Relaxed point defects in CoCuAl2 (Fm-3m)

Each is one defect in a periodic cell, named by the atoms that it adds and removes. Nearby atoms may have rearranged, and its site needn't be the most stable one. Unless it was free, the lattice is the bulk crystal's, which may come from another functional.

One interstitial H atom (Al12Co6Cu6H, net moment 0.6 μB), relaxed in r2SCAN with the lattice free:
25
Lattice="-2.8953 -2.9145 5.784 2.9 2.9226 5.7905 -5.8048 2.9248 -2.8939" pbc="T T T"
Cu -5.817 2.911 -0.039
Al -4.373 1.467 1.431
Al -1.475 1.457 1.442
Cu -5.827 0.014 2.869
Co -2.92 0.026 2.912
Cu -2.931 2.929 2.882
Co -2.94 5.689 2.888
Al -4.377 -1.459 4.306
Al -1.459 -1.459 4.306
Al 1.416 1.434 4.309
Al -7.258 1.453 4.332
Al -4.397 1.492 4.308
Al -1.437 1.49 4.301
Al -1.448 4.368 4.327
H -2.932 -1.584 5.78
Co -5.788 -0.015 5.765
Co -0.056 -0.005 5.767
Cu -2.906 0.193 5.76
Co -2.914 2.935 5.772
Cu -0.001 2.926 5.775
Al 1.403 1.443 7.239
Al -4.374 1.469 7.224
Al -1.439 1.496 7.237
Co -2.897 -0.001 8.624
Cu -0.026 -0.002 8.685
